Relaxed structures: amorphous Si89Ca11 oxynitride with 52% N

A learned potential made each cell by melting and quenching, and DFT then relaxed it at 0 K.

A cell of the glass, with its volume free (Ca4N32O30Si37), relaxed in r2SCAN+rVV10:
103
Lattice="10.6939 0 0 0 10.6939 0 0 0 10.6939" pbc="T T T"
O 10.257 4.15 0.039
N 3.725 0.449 0.125
Si 7.872 10.459 0.154
Si 6.405 7.993 0.275
Si 0.074 0.182 0.353
O 4.937 8.762 0.38
N 0.872 1.781 0.653
O 1.468 10.097 0.798
Si 1.405 6.404 0.925
N 9.313 10.376 0.865
N 6.479 0.207 1.046
Si 0.61 3.439 1.066
O 4.785 4.889 1.097
Si 4.871 10.266 1.1
Si 2.302 0.944 1.243
N 1.809 4.681 1.185
Si 6.634 1.884 1.304
Si 6.355 5.514 1.307
O 8.23 2.175 1.409
N 3.417 2.477 1.391
O 7.76 4.615 1.387
O 7.236 8.428 1.614
O 0.128 7.097 1.666
Si 3.354 5.085 1.858
Si 8.681 3.55 2.194
N 2.815 6.709 2.17
O 10.297 3.607 2.389
N 5.847 2.619 2.634
Si 4.186 2.775 2.838
N 6.334 6.24 2.842
N 4.519 10.348 2.771
N 2.004 0.648 2.909
Si 7.271 7.61 3.034
Si 10.451 7.668 3.141
O 3.676 4.308 3.323
O 8.872 7.417 3.413
O 0.159 9.234 3.369
O 8.137 3.317 3.717
Si 2.502 7.065 3.816
Si 0.753 0.002 3.86
N 7.032 0.627 3.931
Si 5.745 10.118 3.945
Si 6.839 2.351 3.974
Si 3.334 0.325 4.06
O 3.71 1.998 4.182
N 0.84 6.75 4.22
N 10.039 0.892 4.328
N 6.503 8.606 4.253
O 2.674 8.578 4.353
Si 8.454 0.312 4.783
Ca 5.7 5.562 4.904
Ca 2.033 3.516 4.963
O 3.429 6.329 5.07
N 1.955 0.079 5.232
N 4.644 10.445 5.205
O 6.155 3.124 5.285
N 8.615 9.482 5.544
Si 10.009 1.832 5.817
Si 7.189 8.484 5.843
Si 2.118 9.198 5.812
Si 0.455 6.944 5.893
N 8.281 1.665 5.955
N 10.609 3.385 5.965
O 9.754 6.139 5.995
O 7.043 6.946 6.304
N 0.521 8.628 6.322
Si 7.261 2.859 6.487
O 8.074 4.272 6.727
Si 9.722 4.648 6.661
Si 9.867 9.618 6.723
O 3.255 3.02 6.83
Si 3.291 6.71 6.763
Si 4.717 9.845 6.766
N 10.408 0.536 6.925
N 3.413 8.559 6.936
N 1.609 6.329 7.028
N 6.351 9.391 7.169
N 4.303 5.559 7.546
O 4.362 0.412 7.757
O 6.354 2.598 7.8
Si 3.416 1.719 7.886
O 8.937 9.142 8.013
Si 3.456 4.175 8.13
O 2.001 1.044 8.176
N 10.154 5.069 8.302
Ca 6.754 5.77 8.315
Si 0.403 1.017 8.352
Si 7.487 9.821 8.393
Si 1.069 5.813 8.66
O 10.43 2.39 8.805
O 2.021 4.491 8.795
N 3.864 2.802 9.111
N 7.641 0.619 9.235
Si 7.027 2.223 9.25
O 8.138 3.443 9.335
Si 9.738 3.753 9.294
O 0.237 10.519 9.417
Ca 2.354 9.132 9.676
O 7.262 9.031 9.911
N 1.414 6.857 9.969
N 6.499 6.421 10.544
Si 4.262 2.154 10.612
N 5.964 2.501 10.56

A cell of the glass, with its volume free (Ca4N32O30Si37), relaxed in r2SCAN+rVV10:
103
Lattice="10.6954 0 0 0 10.6954 0 0 0 10.6954" pbc="T T T"
Si 1.692 2.753 0.118
O 5.06 5.378 0.246
O 9.137 6.299 0.178
N 0.538 7.992 0.224
N 2.606 9.698 0.168
Si 3.427 0.492 0.279
Si 6.14 4.028 0.424
O 9.484 10.043 0.373
O 7.355 1 0.623
N 3.22 7.35 0.715
O 4.825 0.097 1.087
N 0.688 3.702 1.134
Si 1.905 8.476 1.131
N 5.386 2.747 1.249
Si 10.243 6.985 1.194
N 2.792 1.862 1.268
Si 5.984 1.125 1.458
O 7.138 4.774 1.453
Si 4.086 6.131 1.557
Ca 7.186 7.329 1.692
O 0.878 6.237 1.848
N 3.213 4.656 1.91
Si 3.85 3.033 2.133
Si 1.541 4.796 2.175
N 9.369 7.873 2.322
Si 10.337 3.462 2.521
O 1.278 9.056 2.546
N 9.68 1.931 2.58
O 9.248 4.675 2.688
N 5.058 6.682 2.763
Ca 1.158 0.733 2.97
Si 7.689 4.579 2.999
N 6.531 0.802 3.082
Si 10.517 8.52 3.331
Si 8.242 1.735 3.364
N 0.875 4.155 3.608
N 7.261 3.114 3.657
N 4.268 2.78 3.801
O 7.13 5.78 3.885
Si 5.84 2.252 4.056
O 10.259 9.924 4.153
Si 5.504 6.102 4.304
O 0.365 7.38 4.306
O 4.666 9.793 4.468
Si 6.118 10.499 4.586
O 8.438 0.979 4.749
N 2.423 0.568 4.95
O 7.199 9.367 4.985
N 4.514 5.097 5.215
Si 9.743 0.259 5.312
Si 0.946 4.651 5.326
O 2.62 8.418 5.252
N 5.939 1.286 5.438
O 0.1 1.497 5.445
Si 3.291 9.939 5.384
Si 3.794 3.633 5.516
O 5.854 7.287 5.452
Si 1.254 7.536 5.632
N 2.09 3.377 5.778
O 10.024 4.71 5.795
Si 1.67 1.681 5.958
Si 7.203 8.061 6.04
N 1.667 6 6.143
N 8.602 7.205 6.201
Si 8.827 5.598 6.546
O 7.37 4.718 6.611
O 0.451 8.525 6.616
Ca 3.954 7.082 6.702
N 9.183 10.404 6.799
Si 5.868 1.817 7.042
O 3.729 9.872 6.978
N 4.366 2.728 7.091
O 6.712 8.675 7.515
N 1.816 1.482 7.646
N 7.489 2.321 7.563
Si 10.033 9.105 7.6
Si 8.625 1.053 7.825
O 5.799 0.427 7.872
Si 7.671 3.975 8.07
O 9.948 1.849 8.308
N 8.992 5.185 8.326
Si 4.448 10.389 8.339
Si 3.16 2.311 8.411
O 4.431 5.777 8.388
Ca 1.966 5.526 8.569
Si 0.6 0.994 8.729
O 2.542 7.668 8.706
N 0.263 10.029 8.775
N 9.386 8.099 8.894
O 8.068 0.143 9.016
Si 6.422 8.45 9.103
N 3.774 0.927 9.345
Si 5.665 5.617 9.314
Si 8.66 6.568 9.295
N 4.801 8.959 9.259
N 6.873 6.826 9.436
N 2.543 3.455 9.524
N 6.557 4.13 9.453
Si 3.339 8.327 9.916
Si 10.354 9.081 10.017
O 0.879 1.432 10.276
O 7.091 9.116 10.519
Si 8.03 10.458 10.536
